Relaxed structures from a DFT study of the reaction GeCl2(g) → GeCl2* (addition to dangling bonds; the Ge atom bridges the two sites) at the two atoms of one dimer (bare Ge and bare Ge) on otherwise H-covered Si(001)-2×1

They can include metastable forms and reference structures, such as a clean host or a free molecule. Learned potentials proposed many of the starting structures, and made any amorphous part.

A slab (Ge2H46Si110), relaxed in r2SCAN+rVV10 with the first 64 atoms held:
158
Lattice="15.3748 0 0 0 15.3748 0 0 0 27.5" pbc="T T F"
H 1.922 0.789 6
H 5.766 0.789 6
H 9.609 0.789 6
H 13.453 0.789 6
H 1.922 3.055 6
H 5.766 3.055 6
H 9.609 3.055 6
H 13.453 3.055 6
H 1.922 4.633 6
H 5.766 4.633 6
H 9.609 4.633 6
H 13.453 4.633 6
H 1.922 6.899 6
H 5.766 6.899 6
H 9.609 6.899 6
H 13.453 6.899 6
H 1.922 8.476 6
H 5.766 8.476 6
H 9.609 8.476 6
H 13.453 8.476 6
H 1.922 10.742 6
H 5.766 10.742 6
H 9.609 10.742 6
H 13.453 10.742 6
H 1.922 12.32 6
H 5.766 12.32 6
H 9.609 12.32 6
H 13.453 12.32 6
H 1.922 14.586 6
H 5.766 14.586 6
H 9.609 14.586 6
H 13.453 14.586 6
Si 1.922 1.922 6.968
Si 5.766 1.922 6.968
Si 9.609 1.922 6.968
Si 13.453 1.922 6.968
Si 1.922 5.766 6.968
Si 5.766 5.766 6.968
Si 9.609 5.766 6.968
Si 13.453 5.766 6.968
Si 1.922 9.609 6.968
Si 5.766 9.609 6.968
Si 9.609 9.609 6.968
Si 13.453 9.609 6.968
Si 1.922 13.453 6.968
Si 5.766 13.453 6.968
Si 9.609 13.453 6.968
Si 13.453 13.453 6.968
Si 0 1.922 8.327
Si 3.844 1.922 8.327
Si 7.687 1.922 8.327
Si 11.531 1.922 8.327
Si 0 5.766 8.327
Si 3.844 5.766 8.327
Si 7.687 5.766 8.327
Si 11.531 5.766 8.327
Si 0 9.609 8.327
Si 3.844 9.609 8.327
Si 7.687 9.609 8.327
Si 11.531 9.609 8.327
Si 0 13.453 8.327
Si 3.844 13.453 8.327
Si 7.687 13.453 8.327
Si 11.531 13.453 8.327
Si 3.878 0 9.685
Si 7.656 0 9.684
Si 11.567 0 9.682
Si 15.344 0 9.682
Si 3.873 3.843 9.682
Si 7.653 3.843 9.682
Si 11.564 3.845 9.686
Si 15.338 3.844 9.685
Si 3.875 7.687 9.684
Si 7.66 7.687 9.686
Si 11.568 7.687 9.687
Si 15.339 7.688 9.685
Si 3.873 11.532 9.682
Si 7.653 11.531 9.683
Si 11.564 11.53 9.685
Si 15.338 11.531 9.685
Si 1.923 0 10.958
Si 9.612 0 10.955
Si 1.919 3.843 10.957
Si 9.605 3.842 10.957
Si 1.92 7.687 10.958
Si 9.613 7.688 10.965
Si 1.919 11.531 10.957
Si 9.605 11.532 10.957
Si 5.768 0 11.127
Si 13.457 0 11.122
Si 5.763 3.838 11.12
Si 13.452 3.848 11.131
Si 5.769 7.687 11.121
Si 13.455 7.687 11.134
Si 5.763 11.537 11.12
Si 13.452 11.526 11.13
Si 1.923 1.922 12.273
Si 9.614 1.92 12.271
Si 1.919 5.765 12.273
Si 9.648 5.766 12.285
Si 1.919 9.609 12.273
Si 9.648 9.609 12.285
Si 1.923 13.453 12.274
Si 9.615 13.455 12.271
Si 5.768 1.922 12.53
Si 13.456 1.921 12.522
Si 5.753 5.763 12.516
Si 13.441 5.766 12.54
Si 5.753 9.612 12.516
Si 13.441 9.609 12.539
Si 5.768 13.453 12.53
Si 13.456 13.454 12.522
Si 0.11 1.922 13.766
Si 3.735 1.922 13.767
Si 7.803 1.917 13.766
Si 11.429 1.922 13.763
Si 7.779 5.705 13.755
Si 0.106 5.766 13.766
Si 3.73 5.764 13.768
Si 11.429 5.82 13.813
Si 0.106 9.608 13.765
Si 3.731 9.611 13.768
Si 11.429 9.555 13.813
Si 7.779 9.668 13.755
Si 0.11 13.453 13.766
Si 3.735 13.453 13.767
Si 7.803 13.458 13.766
Si 11.429 13.453 13.762
Ge 8.745 7.686 14.656
Si 0.718 0 14.986
Si 3.126 0 14.987
Si 8.415 -0.001 14.988
Si 10.824 0 14.982
Si 0.716 3.845 14.986
Si 3.124 3.842 14.988
Si 8.444 3.821 14.993
Si 10.851 3.853 14.976
Si 0.718 7.687 14.986
Si 3.126 7.687 14.986
Si 0.716 11.529 14.986
Si 3.125 11.533 14.987
Si 10.851 11.521 14.976
Si 8.444 11.553 14.992
Ge 11.109 7.688 15.391
H 0.184 0 16.38
H 3.663 0.001 16.38
H 7.878 -0.001 16.381
H 11.358 0.001 16.376
H 0.182 3.843 16.38
H 3.663 3.845 16.38
H 7.891 3.844 16.378
H 11.364 3.826 16.379
H 0.187 7.687 16.381
H 3.666 7.688 16.378
H 0.183 11.531 16.38
H 3.663 11.53 16.38
H 7.891 11.53 16.378
H 11.363 11.549 16.379

A slab (Cl2Ge3H46Si110), relaxed in r2SCAN+rVV10 with the first 64 atoms held:
161
Lattice="15.3748 0 0 0 15.3748 0 0 0 27.5" pbc="T T F"
H 1.922 0.789 6
H 5.766 0.789 6
H 9.609 0.789 6
H 13.453 0.789 6
H 1.922 3.055 6
H 5.766 3.055 6
H 9.609 3.055 6
H 13.453 3.055 6
H 1.922 4.633 6
H 5.766 4.633 6
H 9.609 4.633 6
H 13.453 4.633 6
H 1.922 6.899 6
H 5.766 6.899 6
H 9.609 6.899 6
H 13.453 6.899 6
H 1.922 8.476 6
H 5.766 8.476 6
H 9.609 8.476 6
H 13.453 8.476 6
H 1.922 10.742 6
H 5.766 10.742 6
H 9.609 10.742 6
H 13.453 10.742 6
H 1.922 12.32 6
H 5.766 12.32 6
H 9.609 12.32 6
H 13.453 12.32 6
H 1.922 14.586 6
H 5.766 14.586 6
H 9.609 14.586 6
H 13.453 14.586 6
Si 1.922 1.922 6.968
Si 5.766 1.922 6.968
Si 9.609 1.922 6.968
Si 13.453 1.922 6.968
Si 1.922 5.766 6.968
Si 5.766 5.766 6.968
Si 9.609 5.766 6.968
Si 13.453 5.766 6.968
Si 1.922 9.609 6.968
Si 5.766 9.609 6.968
Si 9.609 9.609 6.968
Si 13.453 9.609 6.968
Si 1.922 13.453 6.968
Si 5.766 13.453 6.968
Si 9.609 13.453 6.968
Si 13.453 13.453 6.968
Si 0 1.922 8.327
Si 3.844 1.922 8.327
Si 7.687 1.922 8.327
Si 11.531 1.922 8.327
Si 0 5.766 8.327
Si 3.844 5.766 8.327
Si 7.687 5.766 8.327
Si 11.531 5.766 8.327
Si 0 9.609 8.327
Si 3.844 9.609 8.327
Si 7.687 9.609 8.327
Si 11.531 9.609 8.327
Si 0 13.453 8.327
Si 3.844 13.453 8.327
Si 7.687 13.453 8.327
Si 11.531 13.453 8.327
Si 3.874 0 9.682
Si 7.654 0 9.681
Si 11.57 0 9.683
Si 15.343 0 9.683
Si 3.865 3.841 9.678
Si 7.654 3.843 9.68
Si 11.568 3.848 9.691
Si 15.341 3.843 9.684
Si 3.868 7.687 9.683
Si 7.663 7.687 9.685
Si 11.577 7.687 9.69
Si 15.341 7.687 9.689
Si 3.865 11.533 9.678
Si 7.654 11.531 9.68
Si 11.568 11.527 9.691
Si 15.341 11.532 9.684
Si 9.611 0 10.948
Si 1.922 0 10.958
Si 1.917 3.846 10.961
Si 9.604 3.843 10.961
Si 1.918 7.687 10.969
Si 9.619 7.688 10.962
Si 1.917 11.529 10.961
Si 9.604 11.533 10.961
Si 5.765 0 11.118
Si 13.459 0 11.128
Si 5.758 3.827 11.104
Si 13.46 3.849 11.137
Si 5.767 7.687 11.11
Si 13.46 7.687 11.148
Si 5.759 11.548 11.104
Si 13.46 11.525 11.137
Si 1.921 1.922 12.273
Si 9.613 1.917 12.27
Si 1.91 5.763 12.284
Si 9.657 5.773 12.291
Si 1.91 9.611 12.284
Si 9.657 9.602 12.291
Si 1.921 13.453 12.273
Si 9.613 13.458 12.27
Si 5.76 1.917 12.521
Si 13.462 1.922 12.53
Si 5.736 5.751 12.487
Si 5.737 9.624 12.487
Si 5.76 13.457 12.521
Si 13.462 13.453 12.53
Si 13.475 5.763 12.556
Si 13.475 9.612 12.555
Si 7.75 5.675 13.725
Si 7.75 9.699 13.725
Si 0.117 1.925 13.775
Si 3.735 1.92 13.764
Si 7.794 1.908 13.754
Si 11.426 1.917 13.761
Si 0.123 5.772 13.813
Si 3.737 5.755 13.755
Si 11.455 5.756 13.808
Si 0.123 9.602 13.813
Si 3.738 9.619 13.755
Si 11.455 9.618 13.808
Si 0.117 13.449 13.775
Si 3.735 13.455 13.764
Si 7.794 13.466 13.754
Si 11.426 13.458 13.761
Ge 8.598 7.687 14.618
Si 0.721 0 14.989
Si 3.13 0 14.986
Si 8.409 0 14.986
Si 10.818 0 14.984
Si 0.73 3.838 15.009
Si 3.137 3.839 14.986
Si 8.429 3.809 14.984
Si 10.832 3.826 15.001
Si 0.773 7.687 15.025
Si 3.172 7.687 14.965
Si 0.73 11.536 15.009
Si 3.137 11.536 14.986
Si 10.832 11.549 15.001
Si 8.429 11.565 14.984
Ge 11.003 7.687 15.181
H 3.737 7.688 16.347
H 0.191 0 16.384
H 3.673 0 16.376
H 7.865 0 16.376
H 11.351 0 16.377
H 0.221 3.807 16.408
H 3.694 3.842 16.372
H 7.857 3.848 16.361
H 11.309 3.776 16.409
H 0.353 7.687 16.445
H 3.694 11.534 16.372
H 7.857 11.526 16.361
H 0.221 11.567 16.408
H 11.309 11.599 16.409
Cl 13.41 5.957 16.878
Cl 13.41 9.417 16.878
Ge 12.079 7.687 17.556

A slab (Cl2Ge3H46Si110), relaxed in r2SCAN+rVV10 with the first 64 atoms held:
161
Lattice="15.3748 0 0 0 15.3748 0 0 0 27.5" pbc="T T F"
H 1.922 0.789 6
H 5.766 0.789 6
H 9.609 0.789 6
H 13.453 0.789 6
H 1.922 3.055 6
H 5.766 3.055 6
H 9.609 3.055 6
H 13.453 3.055 6
H 1.922 4.633 6
H 5.766 4.633 6
H 9.609 4.633 6
H 13.453 4.633 6
H 1.922 6.899 6
H 5.766 6.899 6
H 9.609 6.899 6
H 13.453 6.899 6
H 1.922 8.476 6
H 5.766 8.476 6
H 9.609 8.476 6
H 13.453 8.476 6
H 1.922 10.742 6
H 5.766 10.742 6
H 9.609 10.742 6
H 13.453 10.742 6
H 1.922 12.32 6
H 5.766 12.32 6
H 9.609 12.32 6
H 13.453 12.32 6
H 1.922 14.586 6
H 5.766 14.586 6
H 9.609 14.586 6
H 13.453 14.586 6
Si 1.922 1.922 6.968
Si 5.766 1.922 6.968
Si 9.609 1.922 6.968
Si 13.453 1.922 6.968
Si 1.922 5.766 6.968
Si 5.766 5.766 6.968
Si 9.609 5.766 6.968
Si 13.453 5.766 6.968
Si 1.922 9.609 6.968
Si 5.766 9.609 6.968
Si 9.609 9.609 6.968
Si 13.453 9.609 6.968
Si 1.922 13.453 6.968
Si 5.766 13.453 6.968
Si 9.609 13.453 6.968
Si 13.453 13.453 6.968
Si 0 1.922 8.327
Si 3.844 1.922 8.327
Si 7.687 1.922 8.327
Si 11.531 1.922 8.327
Si 0 5.766 8.327
Si 3.844 5.766 8.327
Si 7.687 5.766 8.327
Si 11.531 5.766 8.327
Si 0 9.609 8.327
Si 3.844 9.609 8.327
Si 7.687 9.609 8.327
Si 11.531 9.609 8.327
Si 0 13.453 8.327
Si 3.844 13.453 8.327
Si 7.687 13.453 8.327
Si 11.531 13.453 8.327
Si 3.877 0 9.685
Si 7.652 -0.001 9.682
Si 11.565 0 9.683
Si 15.344 -0.001 9.682
Si 3.873 3.842 9.681
Si 7.656 3.845 9.686
Si 11.563 3.845 9.686
Si 15.342 3.843 9.683
Si 3.878 7.687 9.686
Si 7.661 7.686 9.69
Si 11.563 7.686 9.689
Si 15.34 7.687 9.686
Si 3.872 11.533 9.68
Si 7.653 11.532 9.682
Si 11.565 11.532 9.682
Si 15.343 11.532 9.681
Si 1.922 0 10.958
Si 9.607 -0.001 10.952
Si 1.921 3.843 10.958
Si 9.609 3.848 10.966
Si 1.922 7.687 10.959
Si 9.612 7.683 10.976
Si 1.921 11.532 10.958
Si 9.609 11.535 10.953
Si 5.766 0.001 11.128
Si 13.456 -0.001 11.121
Si 5.761 3.836 11.119
Si 13.455 3.843 11.124
Si 5.77 7.685 11.128
Si 13.452 7.686 11.133
Si 5.759 11.54 11.116
Si 13.457 11.534 11.12
Si 1.922 1.922 12.275
Si 9.605 1.918 12.267
Si 1.922 5.764 12.274
Si 9.631 5.764 12.305
Si 1.92 9.61 12.273
Si 9.624 9.617 12.277
Si 1.922 13.453 12.274
Si 9.611 13.454 12.271
Si 5.767 1.921 12.532
Si 13.457 1.918 12.521
Si 5.752 5.753 12.521
Si 13.455 5.759 12.533
Si 5.746 9.62 12.512
Si 13.458 9.618 12.522
Si 5.765 13.453 12.529
Si 13.456 13.454 12.523
Si 11.422 1.911 13.747
Si 7.774 9.684 13.736
Si 0.109 1.922 13.768
Si 3.734 1.922 13.769
Si 7.801 1.917 13.77
Si 7.775 5.686 13.762
Si 11.447 5.741 13.806
Si 0.112 5.764 13.768
Si 3.73 5.762 13.771
Si 0.11 9.61 13.767
Si 3.729 9.611 13.77
Si 11.438 9.623 13.767
Si 0.11 13.453 13.767
Si 3.734 13.453 13.768
Si 7.8 13.459 13.766
Si 11.425 13.459 13.76
Ge 8.499 7.693 14.829
Si 0.717 0 14.987
Si 3.126 0 14.988
Si 8.411 -0.001 14.988
Si 10.819 0.001 14.98
Si 0.716 3.842 14.99
Si 3.124 3.841 14.992
Si 8.432 3.811 15.02
Si 10.841 3.807 15.005
Si 0.717 7.687 14.987
Si 3.127 7.687 14.989
Si 0.717 11.532 14.987
Si 3.125 11.533 14.99
Si 10.83 11.542 14.985
Si 8.421 11.554 15
Ge 10.973 7.698 15.123
H 0.181 -0.001 16.381
H 3.662 0 16.382
H 11.361 0.006 16.371
H 11.4 3.733 16.38
H 0.177 3.843 16.382
H 3.662 3.843 16.384
H 7.876 3.822 16.403
H 0.18 7.686 16.38
H 3.664 7.689 16.381
H 0.18 11.531 16.38
H 3.662 11.531 16.382
H 7.873 11.535 16.388
H 11.365 11.551 16.379
H 7.875 15.371 16.381
Cl 7.992 7.765 17.089
Ge 10.533 8.055 17.643
Cl 10.815 5.953 18.265

A slab (Cl2Ge3H46Si110), relaxed in r2SCAN+rVV10 with the first 64 atoms held:
161
Lattice="15.3748 0 0 0 15.3748 0 0 0 27.5" pbc="T T F"
H 1.922 0.789 6
H 5.766 0.789 6
H 9.609 0.789 6
H 13.453 0.789 6
H 1.922 3.055 6
H 5.766 3.055 6
H 9.609 3.055 6
H 13.453 3.055 6
H 1.922 4.633 6
H 5.766 4.633 6
H 9.609 4.633 6
H 13.453 4.633 6
H 1.922 6.899 6
H 5.766 6.899 6
H 9.609 6.899 6
H 13.453 6.899 6
H 1.922 8.476 6
H 5.766 8.476 6
H 9.609 8.476 6
H 13.453 8.476 6
H 1.922 10.742 6
H 5.766 10.742 6
H 9.609 10.742 6
H 13.453 10.742 6
H 1.922 12.32 6
H 5.766 12.32 6
H 9.609 12.32 6
H 13.453 12.32 6
H 1.922 14.586 6
H 5.766 14.586 6
H 9.609 14.586 6
H 13.453 14.586 6
Si 1.922 1.922 6.968
Si 5.766 1.922 6.968
Si 9.609 1.922 6.968
Si 13.453 1.922 6.968
Si 1.922 5.766 6.968
Si 5.766 5.766 6.968
Si 9.609 5.766 6.968
Si 13.453 5.766 6.968
Si 1.922 9.609 6.968
Si 5.766 9.609 6.968
Si 9.609 9.609 6.968
Si 13.453 9.609 6.968
Si 1.922 13.453 6.968
Si 5.766 13.453 6.968
Si 9.609 13.453 6.968
Si 13.453 13.453 6.968
Si 0 1.922 8.327
Si 3.844 1.922 8.327
Si 7.687 1.922 8.327
Si 11.531 1.922 8.327
Si 0 5.766 8.327
Si 3.844 5.766 8.327
Si 7.687 5.766 8.327
Si 11.531 5.766 8.327
Si 0 9.609 8.327
Si 3.844 9.609 8.327
Si 7.687 9.609 8.327
Si 11.531 9.609 8.327
Si 0 13.453 8.327
Si 3.844 13.453 8.327
Si 7.687 13.453 8.327
Si 11.531 13.453 8.327
Si 3.874 0 9.682
Si 7.65 0 9.682
Si 11.566 -0.001 9.682
Si 15.343 0 9.684
Si 3.877 3.843 9.683
Si 7.655 3.848 9.691
Si 11.566 3.846 9.685
Si 15.351 3.843 9.682
Si 3.877 7.686 9.686
Si 7.647 7.686 9.688
Si 11.557 7.686 9.689
Si 15.345 7.686 9.685
Si 3.873 11.534 9.678
Si 7.655 11.527 9.688
Si 11.568 11.531 9.681
Si 15.348 11.533 9.679
Si 9.608 15.373 10.946
Si 1.922 0.003 10.959
Si 1.926 3.846 10.962
Si 9.617 3.843 10.966
Si 1.923 7.684 10.963
Si 9.601 7.676 10.968
Si 1.923 11.534 10.958
Si 9.619 11.532 10.962
Si 5.759 0.004 11.122
Si 13.454 0 11.124
Si 5.76 3.845 11.129
Si 13.461 3.833 11.116
Si 5.761 7.68 11.137
Si 13.45 7.684 11.123
Si 5.756 11.539 11.118
Si 13.46 11.544 11.114
Si 1.924 1.924 12.277
Si 9.608 1.913 12.265
Si 1.932 5.765 12.284
Si 9.564 5.766 12.31
Si 1.921 9.611 12.271
Si 9.575 9.596 12.286
Si 1.92 13.455 12.273
Si 9.605 13.458 12.271
Si 5.762 1.922 12.525
Si 13.456 1.919 12.528
Si 5.757 5.756 12.546
Si 13.477 5.754 12.513
Si 5.74 9.622 12.512
Si 13.479 9.62 12.504
Si 5.757 13.459 12.522
Si 13.454 13.455 12.53
Si 11.464 9.688 13.749
Si 0.111 1.924 13.768
Si 3.734 1.928 13.773
Si 7.796 1.929 13.752
Si 11.42 1.917 13.756
Si 11.459 5.67 13.76
Si 0.117 5.761 13.773
Si 3.734 5.767 13.795
Si 7.76 5.751 13.824
Si 0.114 9.614 13.769
Si 3.723 9.609 13.771
Si 7.749 9.631 13.76
Si 0.11 13.456 13.769
Si 3.731 13.456 13.768
Si 7.788 13.471 13.759
Si 11.416 13.465 13.764
Ge 10.596 7.681 14.657
Si 0.718 0.003 14.989
Si 3.126 0.004 14.989
Si 8.397 0.013 14.978
Si 10.805 0.006 14.986
Si 0.72 3.84 14.996
Si 3.129 3.843 15.009
Si 8.381 3.818 15.028
Si 10.785 3.799 15.018
Si 0.71 7.69 14.986
Si 3.119 7.693 15.005
Si 0.717 11.536 14.99
Si 3.125 11.534 14.988
Si 8.366 11.547 14.976
Si 10.772 11.562 14.991
Ge 8.168 7.722 15.158
H 0.179 0 16.381
H 7.858 0.01 16.37
H 11.344 0.004 16.377
H 7.859 3.702 16.41
H 0.169 3.84 16.383
H 3.656 3.83 16.402
H 11.393 3.794 16.376
H 0.162 7.694 16.374
H 3.628 7.719 16.403
H 0.176 11.532 16.381
H 3.661 11.534 16.381
H 7.843 11.545 16.374
H 11.324 11.528 16.376
H 3.661 15.373 16.382
Cl 6.093 5.963 17.213
Cl 9.6 5.994 17.635
Ge 7.782 7.422 17.688
